Relaxed surfaces of Mg6Se5S (C2/m)

Miller indices refer to the conventional cell with roughly a = 6.7 Å, b = 11.6 Å, c = 6.7 Å, beta = 109.5°. A slab's termination, or an adsorbate's site, needn't be the most stable one. Unless it was free, the lattice is the bulk crystal's, which may come from another functional.

A (131) slab (24 Mg, 4 S and 20 Se atoms), relaxed in r2SCAN:
48
Lattice="8.5839 0 0 -3.4309 10.3016 0 0 0 22.5793" pbc="T T F"
Se 2.59 0.839 7.099
Se 7.72 2.569 7.096
Se 4.299 4.304 7.097
Se 0.846 6.024 7.086
Se 2.594 9.432 7.094
S 6.006 7.723 7.252
Mg 5.172 1.711 7.414
Mg 1.691 3.444 7.356
Mg -1.723 5.215 7.368
Mg 3.496 6.894 7.385
Mg -0.067 8.543 7.37
Mg -3.41 10.237 7.369
Mg 2.638 0.88 9.834
Mg 7.669 2.547 9.809
Mg 4.311 4.235 9.831
Mg 5.998 7.727 9.828
Mg 2.57 9.496 9.817
S 5.151 1.716 9.937
Mg 0.872 6.006 9.866
Se 0.003 0.008 9.978
Se 1.721 3.434 9.973
Se -1.703 5.141 9.99
Se 3.425 6.858 9.992
Se 0.012 8.582 9.986
Se 2.592 0.864 12.587
Se 7.72 2.58 12.589
Se 4.295 4.287 12.607
S 0.866 6.006 12.642
Se 6.014 7.713 12.601
Se 2.574 9.441 12.593
Mg 5.145 1.715 12.713
Mg 1.706 3.486 12.748
Mg 3.379 6.841 12.745
Mg -1.653 5.175 12.771
Mg 0.016 8.527 12.762
Mg -3.412 10.296 12.751
Mg 2.52 0.828 15.194
Mg 7.74 2.506 15.211
Mg 4.326 4.278 15.224
Mg 0.845 6.011 15.166
Mg -2.588 7.786 15.21
Mg 2.652 9.48 15.209
S -3.421 10.3 15.328
Se 5.171 1.698 15.493
Se 1.718 3.418 15.482
Se -1.703 5.152 15.483
Se 3.427 6.883 15.48
Se -0.008 8.591 15.486

A (10-1) slab (24 Mg, 4 S and 20 Se atoms), relaxed in r2SCAN:
48
Lattice="7.6777 0 0 0 11.5185 0 0 0 22.5827" pbc="T T F"
Se 1.91 1.936 7.104
Se 5.764 1.932 7.101
Se 5.752 5.759 7.084
Se 1.91 9.583 7.104
Se 5.764 9.587 7.101
S 1.918 5.759 7.246
Mg 3.863 0 7.343
Mg 7.652 0 7.415
Mg 0.039 3.894 7.372
Mg 3.797 3.88 7.386
Mg 0.039 7.624 7.372
Mg 3.797 7.638 7.386
Mg 1.875 1.879 9.835
Mg 5.795 1.882 9.81
Mg 1.934 5.759 9.824
Mg 1.875 9.639 9.835
Mg 5.795 9.637 9.81
S 7.677 0 9.939
Mg 5.74 5.759 9.886
Se 3.834 0 9.962
Se 3.845 3.834 9.993
Se 7.668 3.844 9.991
Se 3.845 7.684 9.993
Se 7.668 7.674 9.991
Se 1.909 1.925 12.59
Se 5.763 1.915 12.592
Se 1.919 5.759 12.621
S 5.754 5.759 12.644
Se 1.909 9.594 12.59
Se 5.763 9.604 12.592
Mg 0.013 0 12.697
Mg 3.878 3.88 12.747
Mg 3.878 7.639 12.747
Mg 3.819 0 12.759
Mg 7.636 3.877 12.772
Mg 7.636 7.641 12.772
Mg 1.956 1.879 15.196
Mg 5.715 1.865 15.211
Mg 1.891 5.759 15.24
Mg 5.779 5.759 15.168
Mg 1.956 9.639 15.196
Mg 5.715 9.653 15.211
S 3.835 0 15.336
Se 0.002 0 15.499
Se 3.843 3.823 15.479
Se 7.667 3.827 15.482
Se 3.843 7.695 15.479
Se 7.667 7.691 15.482
